Relaxed structures: Rh(111) on TiO2(001) (anatase structure)

The metal film is strained to fit the substrate, and the learned potential PET-MAD placed it. DFT then relaxed the substrate's upper half and the film's two nearest planes, with the rest of the film rigid.

The substrate's slab alone (40 O and 20 Ti atoms), relaxed in r2SCAN+rVV10:
60
Lattice="3.7757 3.7757 0 -7.5513 11.327 0 0 0 27.811" pbc="T T F"
O 0.001 1.686 5.5
O 0.001 5.462 5.5
O -3.775 9.238 5.5
O 0.001 9.238 5.5
O -3.775 13.013 5.5
Ti 0.001 0.037 6.056
Ti 0.001 3.813 6.056
Ti -3.775 7.588 6.056
Ti 0.001 7.588 6.056
Ti -3.775 11.364 6.056
O -1.887 3.582 6.418
O 1.888 3.582 6.418
O -1.887 7.357 6.418
O -5.663 11.133 6.418
O -1.887 11.133 6.418
O 0.001 0.092 7.98
O 0.001 3.867 7.98
O -3.775 7.643 7.98
O 0 7.643 7.98
O -3.775 11.419 7.98
Ti -1.887 3.743 8.373
Ti 1.889 3.743 8.373
Ti -1.887 7.518 8.373
Ti -5.662 11.294 8.373
Ti -1.887 11.294 8.373
O 1.888 1.888 8.784
O -1.888 5.663 8.784
O 1.888 5.663 8.784
O -5.664 9.439 8.784
O -1.888 9.439 8.784
O -1.888 3.776 10.367
O 1.888 3.776 10.367
O -1.888 7.551 10.367
O -5.663 11.327 10.367
O -1.888 11.327 10.367
Ti -1.888 5.63 10.777
Ti 1.888 5.63 10.777
Ti -5.663 9.406 10.777
Ti -1.888 9.406 10.777
Ti -5.663 13.181 10.777
O 0 1.979 11.169
O -3.776 5.755 11.169
O 0 5.755 11.169
O -3.776 9.531 11.169
O -3.776 13.306 11.169
O -1.887 5.468 12.731
O 1.888 5.468 12.731
O -5.663 9.244 12.731
O -1.888 9.244 12.731
O -5.663 13.02 12.731
Ti 0 1.923 13.093
Ti -3.775 5.699 13.093
Ti 0 5.699 13.093
Ti -3.775 9.474 13.093
Ti -3.775 13.25 13.093
O 0.001 3.572 13.649
O -3.775 7.348 13.649
O 0.001 7.348 13.649
O -3.775 11.124 13.649
O -3.775 14.899 13.649

The strained film alone (48 Rh atoms), relaxed in r2SCAN+rVV10:
48
Lattice="3.7757 3.7757 0 -7.5513 11.327 0 0 0 27.811" pbc="T T F"
Rh -0.324 0.836 15.889
Rh 1.564 2.723 15.889
Rh -0.953 3.353 15.889
Rh 0.934 5.241 15.889
Rh -1.583 5.87 15.889
Rh -4.1 6.499 15.889
Rh 0.305 7.758 15.889
Rh -2.212 8.387 15.889
Rh -4.729 9.016 15.889
Rh -2.841 10.904 15.889
Rh -5.358 11.533 15.889
Rh -3.471 13.421 15.889
Rh 0.107 2.289 18.083
Rh 1.995 4.177 18.083
Rh -0.522 4.806 18.083
Rh -3.04 5.435 18.083
Rh 1.365 6.694 18.083
Rh -1.152 7.323 18.083
Rh -3.669 7.952 18.083
Rh -1.781 9.84 18.083
Rh -4.298 10.47 18.083
Rh -6.815 11.099 18.083
Rh -2.41 12.357 18.083
Rh -4.927 12.987 18.083
Rh 1.172 1.224 20.267
Rh 3.06 3.111 20.267
Rh 0.543 3.741 20.267
Rh -1.974 4.37 20.267
Rh 2.43 5.628 20.267
Rh -0.087 6.258 20.267
Rh -2.604 6.887 20.267
Rh -0.716 8.775 20.267
Rh -3.233 9.404 20.267
Rh -5.75 10.033 20.267
Rh -1.345 11.292 20.267
Rh -3.862 11.921 20.267
Rh -0.296 0.804 22.455
Rh 1.591 2.692 22.455
Rh -0.926 3.321 22.455
Rh 0.962 5.209 22.455
Rh -1.555 5.838 22.455
Rh -4.072 6.468 22.455
Rh 0.333 7.726 22.455
Rh -2.184 8.355 22.455
Rh -4.701 8.985 22.455
Rh -2.814 10.872 22.455
Rh -5.331 11.502 22.455
Rh -3.443 13.39 22.455
